Relaxed structures from a DFT study of an O vacancy near the interface of amorphous Al2O3 on bixbyite In2O3(001)

They can include metastable forms and reference structures, such as a clean host or a free molecule. Learned potentials proposed many of the starting structures, and made any amorphous part.

A reaction's end (Al44HIn48O137, charge +1), relaxed in r2SCAN:
230
Lattice="10.1571 0 0 0 10.1571 0 0 0 26.5713" pbc="T T T"
O 6.454 4.014 0.153
O 1.962 4.525 0.268
O 3.865 9.487 0.347
In 2.663 7.779 0.914
In 0.067 4.991 1.017
In 0.196 9.846 1.034
In 7.869 2.701 1.092
In 7.573 7.77 1.103
In 5.279 0.59 1.232
In 2.689 2.79 1.238
In 5.3 5.433 1.223
O 9.302 1.256 2.084
O 1.173 6.444 2.114
O 6.292 9.113 2.117
O 4.175 4.055 2.295
O 3.976 6.803 2.313
O 8.745 4.151 2.443
O 9.052 8.68 2.437
O 1.703 9.18 2.397
O 6.753 6.355 2.48
O 3.65 1.335 2.566
O 6.493 1.751 2.62
O 1.379 3.624 2.707
In 7.81 0.131 3.302
In 2.624 5.259 3.289
In 0.47 7.79 3.603
In 5.482 7.794 3.623
In 9.948 2.682 3.652
In 4.908 2.658 3.765
In 2.649 0.117 3.99
In 7.769 5.245 3.974
O 9.048 6.869 4.723
O 1.313 1.694 4.831
O 6.429 3.701 4.794
O 1.701 6.345 4.843
O 3.972 8.688 4.787
O 6.75 9.23 4.844
O 8.719 1.282 4.86
O 3.644 4.126 5.04
O 9.155 4.054 5.223
O 6.318 6.487 5.169
O 1.238 9.09 5.219
O 4.072 1.329 5.296
In 0.031 5.68 6.105
In 0.121 0.476 6.205
In 2.628 2.663 6.18
In 7.747 2.693 6.214
In 5.281 4.981 6.152
In 7.72 7.825 6.184
In 5.19 9.948 6.221
In 2.638 7.689 6.265
O 6.297 1.377 7.19
O 1.079 4.02 7.176
O 9.171 9.108 7.172
O 4.135 6.367 7.252
O 6.69 4.122 7.545
O 8.639 6.361 7.508
O 1.726 1.324 7.587
O 9.096 1.717 7.629
O 1.262 6.686 7.587
O 6.387 8.765 7.627
O 3.606 9.153 7.554
H 1.333 4.823 7.681
In 7.744 0.153 8.417
In 3.343 4.829 8.711
In 9.968 7.739 8.74
In 0.453 2.62 8.835
In 5.57 2.691 8.816
In 4.875 7.796 8.788
In 2.672 0.131 9.111
In 7.753 5.253 9.088
O 6.791 1.284 9.947
O 4.001 1.72 9.914
O 9.105 3.659 9.864
O 1.731 4.07 9.932
O 6.436 6.83 9.853
O 1.343 8.717 9.874
O 8.742 9.198 9.924
O 3.709 6.375 10.037
O 6.391 4.072 10.321
O 9.201 6.418 10.303
O 4.092 9.147 10.329
O 1.256 1.314 10.371
In 7.794 2.71 11.31
In 0.153 4.879 11.287
In 2.692 7.811 11.328
In 7.75 7.794 11.287
In 0.122 9.956 11.323
In 5.198 0.521 11.351
In 2.673 2.638 11.389
In 5.31 5.615 11.369
O 4.141 4.025 12.158
O 6.3 9.13 12.238
O 1.244 6.421 12.329
O 9.185 1.359 12.373
O 6.42 1.812 12.643
O 8.768 4.124 12.641
O 6.844 6.38 12.634
O 1.353 3.644 12.735
O 4.044 6.875 12.721
O 9.11 8.747 12.657
O 1.694 9.178 12.671
O 3.631 1.288 12.848
In 7.684 0.127 13.447
In 2.736 5.265 13.384
In 0.42 7.717 13.828
In 4.928 2.732 13.882
In 9.993 2.725 13.931
In 5.524 7.752 13.97
In 7.892 5.308 14.178
In 2.565 0.055 14.307
O 3.807 4.237 14.809
O 8.93 6.985 14.893
O 6.995 8.962 14.9
O 4.165 9.041 15.02
O 1.071 1.417 15.084
O 6.724 3.57 15.092
O 8.69 1.13 15.203
O 5.812 1.234 15.207
O 2.126 6.298 15.235
O 9.354 4.167 15.345
O 6.106 6.136 15.259
O 1.113 8.911 15.453
Al 7.26 1.999 15.797
Al 8.018 8.08 15.969
Al 4.784 0.14 16.105
Al 10.146 0.181 16.107
O 3.351 1.173 16.265
Al 6.046 4.739 16.275
Al 3.066 4.932 16.286
O 1.609 3.878 16.423
Al 1.925 2.1 16.738
Al 0.064 4.78 16.738
Al 1.691 7.313 16.675
O 9.148 9.07 16.94
O 4.638 4.091 17.116
O 0.132 6.512 17.212
O 7.483 4.873 17.398
O 7.072 7.6 17.364
O 0.638 1.088 17.538
O 7.314 2.062 17.56
O 2.882 6.138 17.629
O 5.589 9.898 17.591
O 1.477 8.516 18.026
O 9.778 3.94 18.331
Al 8.015 3.467 18.428
Al 7.598 6.317 18.411
Al 9.881 8.133 18.374
O 2.46 2.783 18.475
Al 4.18 3.206 18.563
Al 5.869 8.302 18.582
Al 6.524 0.816 18.721
O 4.155 8.014 18.987
Al 0.764 0.708 19.279
O 5.023 1.821 19.381
Al 1.105 3.586 19.372
Al 3.414 6.251 19.387
O 6.206 6.592 19.398
Al 2.605 8.724 19.36
O 8.908 6.951 19.457
O 6.832 9.409 19.604
O 9.755 9.534 19.62
O 6.939 3.915 19.725
O 4.293 4.577 19.653
O 2.466 0.276 19.767
O 7.73 1.455 20.038
O 0.309 2.191 20.18
O 1.893 4.849 20.306
O 2.118 7.312 20.286
Al 5.948 5.315 20.6
Al 8.247 9.837 20.662
Al 3.938 1.023 20.77
Al 6.493 2.57 20.914
O 4.301 6.275 21.214
Al 8.571 6.787 21.259
Al 3.681 4.252 21.418
O 3.106 2.482 21.515
Al 9.268 2.273 21.567
Al 1.665 6.169 21.634
O 5.541 1.227 21.732
O 7.311 5.683 21.741
O 5.447 3.948 21.787
O 7.903 8.376 21.797
O 3.743 9.503 21.774
O 9.172 0.543 22.021
O 10.057 6.122 22.006
O 7.761 2.951 22.11
Al 3.993 7.73 22.19
O 0.156 3.392 22.518
O 2.522 4.681 22.738
Al 1.84 2.863 22.822
O 1.496 0.981 22.947
O 2.4 7.357 22.854
Al 6.933 4.242 23.078
Al 2.94 0.007 23.199
Al 6.941 8.308 23.329
Al 0.011 0.083 23.394
Al 9.954 4.96 23.401
Al 5.731 1.198 23.474
O 5.219 7.75 23.491
O 0.114 8.576 23.942
O 6.899 10.032 23.971
O 4.111 0.932 24.13
O 6.164 2.738 24.17
O 8.427 4.681 24.168
O 6.114 5.395 24.166
O 7.946 7.391 24.424
Al 1.754 7.713 24.523
O 1.68 3.144 24.61
O 0.849 5.877 24.571
O 2.493 9.361 24.654
O 9.497 1.058 24.78
Al 4.831 6.383 24.878
Al 2.335 4.869 25.135
Al 7.488 5.817 25.236
Al 7.923 0.364 25.359
O 4.119 4.609 25.352
O 3.133 6.828 25.439
Al 9.447 7.784 25.376
Al 0.472 2.255 25.562
Al 5.267 3.277 25.576
Al 3.224 0.483 25.744
O 6.02 6.75 26.279
O 0.868 8.089 26.319
O 8.604 9.157 26.291
O 4.212 2.022 26.445
O 1.588 1.177 26.535
O 6.943 1.175 26.514
O 9.591 3.233 26.541
O 8.784 6.352 26.526

A reaction's end (Al44HIn48O137, charge +1), relaxed in HSE06:
230
Lattice="10.1571 0 0 0 10.1571 0 0 0 26.5713" pbc="T T T"
O 6.433 3.978 0.197
O 1.958 4.502 0.268
O 3.872 9.496 0.367
In 2.688 7.78 0.933
In 0.086 4.971 1.05
In 7.878 2.689 1.111
In 7.606 7.762 1.125
In 0.214 9.837 1.061
In 5.298 0.583 1.238
In 2.714 2.793 1.246
In 5.349 5.431 1.266
O 9.316 1.241 2.102
O 1.192 6.424 2.147
O 6.317 9.102 2.124
O 4.19 4.057 2.292
O 4.005 6.798 2.33
O 1.714 9.164 2.412
O 8.763 4.135 2.478
O 6.799 6.349 2.519
O 9.071 8.664 2.47
O 3.673 1.343 2.566
O 6.504 1.731 2.634
O 1.399 3.62 2.716
In 7.829 0.124 3.315
In 2.65 5.249 3.313
In 0.479 7.761 3.631
In 5.523 7.784 3.638
In 9.974 2.671 3.664
In 4.93 2.666 3.768
In 2.664 0.137 3.975
In 7.822 5.239 4.029
O 1.335 1.679 4.822
O 6.464 3.701 4.804
O 9.117 6.809 4.804
O 4.008 8.715 4.763
O 8.74 1.279 4.865
O 1.741 6.344 4.885
O 6.79 9.201 4.851
O 3.686 4.12 5.003
O 6.331 6.475 5.21
O 1.25 9.102 5.205
O 4.094 1.33 5.294
O 9.214 4.031 5.275
In 0.138 0.487 6.212
In 2.644 2.668 6.178
In 7.768 2.695 6.218
In 5.27 4.958 6.167
In 0.154 5.585 6.214
In 2.667 7.77 6.2
In 7.762 7.794 6.199
In 5.228 9.953 6.207
O 6.334 1.366 7.177
O 1.362 4.068 7.217
O 4.06 6.315 7.24
O 9.167 9.128 7.176
O 6.688 4.131 7.545
O 8.713 6.347 7.544
O 3.634 9.156 7.543
O 1.722 1.29 7.574
O 9.117 1.741 7.628
O 1.293 6.851 7.631
O 6.396 8.746 7.617
H 4.047 3.46 7.733
In 7.745 0.172 8.404
In 2.567 5.359 8.495
In 0.495 2.702 8.771
In 5.571 2.684 8.788
In 4.86 7.796 8.77
In 9.913 7.801 8.775
In 2.664 0.155 9.104
In 7.745 5.253 9.09
O 9.103 3.677 9.849
O 6.398 6.823 9.839
O 6.781 1.293 9.931
O 4 1.752 9.902
O 1.315 8.761 9.885
O 8.707 9.221 9.928
O 1.698 4.139 9.972
O 3.615 6.418 9.972
O 1.249 1.369 10.342
O 6.353 4.068 10.282
O 9.174 6.439 10.32
O 4.075 9.174 10.311
In 5.18 0.544 11.337
In 7.775 2.722 11.285
In 0.115 4.893 11.317
In 5.242 5.61 11.297
In 2.674 7.85 11.33
In 7.712 7.802 11.291
In 0.108 10.01 11.309
In 2.67 2.685 11.359
O 4.119 4.048 12.155
O 6.281 9.15 12.221
O 1.224 6.441 12.347
O 9.161 1.381 12.366
O 6.404 1.825 12.623
O 8.735 4.128 12.628
O 6.792 6.37 12.598
O 9.087 8.781 12.626
O 1.335 3.659 12.73
O 4.022 6.88 12.681
O 1.669 9.212 12.656
O 3.616 1.312 12.828
In 7.66 0.139 13.436
In 2.721 5.278 13.388
In 0.379 7.758 13.799
In 4.913 2.733 13.87
In 9.983 2.73 13.92
In 5.51 7.744 13.941
In 7.862 5.312 14.156
In 2.557 0.066 14.293
O 3.796 4.23 14.799
O 8.906 6.988 14.851
O 6.981 8.951 14.872
O 4.166 9.054 14.976
O 1.052 1.412 15.069
O 6.71 3.57 15.088
O 8.671 1.129 15.191
O 5.803 1.239 15.197
O 6.102 6.135 15.242
O 2.149 6.281 15.249
O 9.338 4.168 15.319
O 1.099 8.907 15.425
Al 7.248 2.002 15.793
Al 8 8.071 15.949
Al 4.78 0.134 16.085
Al 10.14 0.172 16.09
O 3.337 1.158 16.232
Al 6.032 4.74 16.265
Al 3.051 4.917 16.284
O 1.592 3.861 16.41
Al 1.917 2.086 16.722
Al 0.046 4.763 16.718
Al 1.671 7.275 16.678
O 9.139 9.06 16.915
O 4.627 4.091 17.112
O 0.103 6.495 17.183
O 7.465 4.873 17.396
O 7.065 7.598 17.356
O 0.643 1.068 17.525
O 7.3 2.06 17.557
O 2.848 6.107 17.642
O 5.573 9.896 17.582
O 1.463 8.487 18.019
O 9.764 3.929 18.313
Al 8 3.468 18.419
Al 7.596 6.319 18.405
Al 9.863 8.14 18.357
O 2.456 2.773 18.459
Al 4.174 3.204 18.561
Al 5.859 8.294 18.578
Al 6.508 0.814 18.72
O 4.145 7.989 18.971
Al 0.765 0.704 19.268
Al 1.101 3.585 19.35
Al 2.601 8.707 19.348
O 5.011 1.814 19.38
Al 3.375 6.223 19.395
O 6.216 6.594 19.403
O 8.907 6.954 19.447
O 6.823 9.409 19.595
O 9.745 9.538 19.601
O 6.938 3.909 19.727
O 4.296 4.567 19.655
O 2.463 0.257 19.763
O 7.719 1.447 20.043
O 0.306 2.19 20.162
O 1.892 4.864 20.264
O 2.121 7.317 20.301
Al 5.949 5.315 20.599
Al 8.244 9.836 20.653
Al 3.935 1.018 20.775
Al 6.493 2.57 20.919
O 4.294 6.264 21.214
Al 8.575 6.785 21.252
Al 3.69 4.246 21.415
O 3.104 2.48 21.512
Al 9.267 2.267 21.556
Al 1.676 6.162 21.637
O 5.536 1.233 21.738
O 7.316 5.681 21.739
O 5.453 3.951 21.791
O 7.906 8.374 21.794
O 3.748 9.502 21.785
O 9.186 0.537 22.013
O 10.065 6.122 21.999
O 7.763 2.946 22.112
Al 3.996 7.722 22.193
O 0.153 3.389 22.5
O 2.502 4.676 22.702
Al 1.832 2.861 22.812
O 2.413 7.349 22.867
O 1.506 0.98 22.957
Al 6.949 4.245 23.082
Al 2.951 0.007 23.211
Al 6.948 8.311 23.332
Al 0.018 0.088 23.399
Al 9.978 4.959 23.394
Al 5.737 1.204 23.48
O 5.233 7.735 23.488
O 0.134 8.585 23.963
O 6.906 10.034 23.98
O 4.121 0.932 24.139
O 6.173 2.739 24.181
O 8.45 4.698 24.163
O 6.139 5.391 24.187
O 7.962 7.416 24.439
Al 1.776 7.71 24.537
O 1.658 3.156 24.599
O 0.872 5.879 24.567
O 2.513 9.359 24.666
O 9.502 1.059 24.786
Al 4.843 6.365 24.895
Al 2.332 4.861 25.145
Al 7.516 5.841 25.229
O 4.114 4.6 25.315
Al 7.934 0.357 25.371
Al 9.47 7.797 25.394
O 3.153 6.83 25.468
Al 0.476 2.258 25.576
Al 5.268 3.279 25.582
Al 3.233 0.484 25.756
O 6.042 6.726 26.301
O 0.89 8.089 26.341
O 8.627 9.161 26.317
O 1.595 1.182 26.544
O 6.962 1.161 26.534
O 4.218 2.019 26.451
O 8.805 6.356 26.536
O 9.593 3.226 26.567

A reaction's end (Al44HIn48O137, charge +1), relaxed in HSE06:
230
Lattice="10.1571 0 0 0 10.1571 0 0 0 26.5713" pbc="T T T"
O 6.454 3.991 0.176
O 1.969 4.504 0.26
O 3.885 9.495 0.357
In 2.699 7.783 0.932
In 0.099 4.97 1.048
In 7.89 2.694 1.104
In 7.619 7.765 1.123
In 0.228 9.838 1.056
In 5.309 0.584 1.232
In 2.73 2.795 1.234
In 5.367 5.436 1.261
O 9.333 1.243 2.09
O 1.207 6.428 2.14
O 6.328 9.103 2.118
O 4.207 4.057 2.267
O 4.019 6.801 2.322
O 1.727 9.167 2.407
O 8.776 4.138 2.466
O 6.814 6.353 2.512
O 9.086 8.666 2.463
O 3.685 1.346 2.552
O 6.52 1.734 2.622
O 1.413 3.624 2.695
In 7.842 0.126 3.302
In 2.664 5.251 3.304
In 0.491 7.762 3.629
In 5.533 7.783 3.635
In 10.002 2.673 3.651
In 4.944 2.675 3.753
In 2.676 0.146 3.97
In 7.834 5.242 4.022
O 8.77 1.275 4.848
O 1.361 1.692 4.83
O 6.479 3.705 4.787
O 9.128 6.813 4.804
O 4.02 8.721 4.758
O 6.805 9.205 4.841
O 1.745 6.345 4.879
O 3.693 4.135 4.97
O 9.244 4.036 5.248
O 6.34 6.474 5.204
O 1.259 9.105 5.201
O 4.112 1.331 5.273
In 0.143 0.489 6.201
In 2.68 2.681 6.189
In 7.808 2.702 6.178
In 5.273 4.955 6.17
In 0.169 5.588 6.215
In 2.678 7.763 6.189
In 7.769 7.8 6.187
In 5.239 9.964 6.188
O 6.375 1.375 7.138
O 1.342 4.059 7.231
O 4.088 6.362 7.229
O 9.17 9.137 7.182
O 6.8 4.175 7.502
O 8.73 6.375 7.547
O 3.629 9.164 7.542
O 1.691 1.286 7.582
O 9.103 1.74 7.641
O 1.32 6.841 7.646
O 6.397 8.763 7.61
In 7.727 0.184 8.402
In 2.627 5.33 8.483
In 5.62 2.777 8.662
In 0.466 2.714 8.768
In 4.865 7.815 8.751
In 9.909 7.799 8.757
In 2.565 0.078 9.059
H 3.302 2.565 9.078
In 7.761 5.28 9.088
O 3.788 1.946 9.651
O 6.393 6.848 9.845
O 6.637 1.307 9.922
O 9.091 3.675 9.872
O 1.285 8.739 9.909
O 8.683 9.243 9.937
O 1.696 4.131 10.002
O 3.613 6.481 9.977
O 6.363 4.089 10.271
O 9.173 6.451 10.329
O 4.047 9.295 10.314
O 1.233 1.361 10.362
In 7.745 2.734 11.28
In 0.102 4.901 11.325
In 5.226 5.612 11.278
In 7.715 7.791 11.296
In 2.672 7.866 11.343
In 0.083 10.011 11.317
In 5.219 0.503 11.396
In 2.58 2.684 11.45
O 4.098 4.039 12.15
O 6.294 9.122 12.255
O 9.133 1.383 12.37
O 1.22 6.447 12.357
O 6.401 1.82 12.633
O 8.72 4.127 12.638
O 6.778 6.361 12.602
O 9.084 8.777 12.638
O 4.02 6.888 12.684
O 1.663 9.222 12.664
O 3.632 1.304 12.774
O 1.302 3.68 12.789
In 2.72 5.297 13.399
In 7.674 0.126 13.462
In 0.376 7.754 13.811
In 4.915 2.747 13.87
In 9.946 2.729 13.941
In 5.513 7.73 13.954
In 7.851 5.314 14.16
In 2.548 0.057 14.303
O 3.78 4.221 14.799
O 8.898 6.988 14.857
O 6.976 8.95 14.894
O 4.167 9.058 14.964
O 1.044 1.41 15.064
O 6.698 3.57 15.091
O 8.665 1.133 15.201
O 5.795 1.24 15.19
O 9.315 4.167 15.336
O 6.092 6.129 15.254
O 2.155 6.287 15.258
O 1.094 8.909 15.429
Al 7.236 2.004 15.798
Al 8.001 8.069 15.962
Al 4.78 0.13 16.082
Al 10.141 0.168 16.098
O 3.33 1.154 16.213
Al 6.034 4.738 16.281
Al 3.047 4.91 16.29
O 1.582 3.86 16.407
Al 1.915 2.088 16.721
Al 0.036 4.759 16.727
Al 1.672 7.263 16.695
O 9.139 9.06 16.923
O 4.622 4.085 17.113
O 0.098 6.491 17.185
O 7.466 4.869 17.405
O 7.066 7.591 17.363
O 0.645 1.067 17.526
O 7.291 2.06 17.557
O 2.842 6.096 17.648
O 5.57 9.892 17.579
O 1.464 8.482 18.024
O 9.762 3.924 18.319
Al 7.999 3.459 18.428
Al 7.599 6.315 18.415
Al 9.863 8.141 18.367
O 2.455 2.774 18.452
Al 4.173 3.201 18.567
Al 5.857 8.289 18.583
Al 6.503 0.811 18.721
O 4.144 7.982 18.968
Al 0.769 0.704 19.272
O 5.006 1.807 19.374
Al 1.104 3.586 19.352
Al 3.362 6.212 19.404
O 6.218 6.594 19.408
Al 2.605 8.706 19.353
O 8.912 6.954 19.451
O 6.821 9.408 19.595
O 9.746 9.541 19.602
O 6.935 3.909 19.728
O 4.298 4.564 19.658
O 2.465 0.258 19.76
O 7.719 1.448 20.033
O 0.311 2.191 20.164
O 1.893 4.874 20.252
O 2.121 7.32 20.307
Al 5.952 5.316 20.604
Al 8.244 9.837 20.654
Al 3.941 1.016 20.776
Al 6.501 2.571 20.923
O 4.296 6.261 21.215
Al 8.581 6.785 21.259
Al 3.702 4.244 21.42
O 3.111 2.481 21.507
Al 9.28 2.268 21.564
Al 1.68 6.163 21.643
O 5.544 1.232 21.734
O 7.323 5.679 21.737
O 5.461 3.949 21.793
O 7.91 8.376 21.793
O 3.752 9.501 21.777
O 9.19 0.538 22.01
O 10.07 6.12 22.001
O 7.774 2.948 22.107
Al 4.002 7.721 22.194
O 0.163 3.391 22.5
O 2.507 4.675 22.692
Al 1.841 2.861 22.811
O 1.512 0.978 22.946
O 2.42 7.35 22.867
Al 6.959 4.244 23.084
Al 2.955 0.005 23.206
Al 6.955 8.311 23.334
Al 0.025 0.086 23.396
Al 9.984 4.958 23.398
Al 5.745 1.202 23.478
O 5.24 7.738 23.483
O 0.14 8.584 23.956
O 6.915 10.035 23.977
O 4.127 0.932 24.128
O 6.182 2.739 24.172
O 8.456 4.695 24.162
O 6.148 5.394 24.18
O 7.97 7.411 24.433
Al 1.783 7.712 24.54
O 1.67 3.155 24.593
O 0.882 5.878 24.562
O 2.52 9.36 24.66
O 9.512 1.061 24.779
Al 4.851 6.363 24.892
Al 2.342 4.864 25.143
Al 7.521 5.838 25.233
O 4.123 4.599 25.299
Al 7.946 0.36 25.367
Al 9.477 7.796 25.39
O 3.162 6.829 25.463
Al 0.488 2.259 25.571
Al 5.281 3.283 25.575
Al 3.244 0.486 25.75
O 6.05 6.729 26.292
O 0.9 8.088 26.332
O 8.637 9.162 26.311
O 4.233 2.019 26.437
O 1.608 1.182 26.534
O 6.971 1.167 26.524
O 8.815 6.358 26.531
O 9.605 3.229 26.556
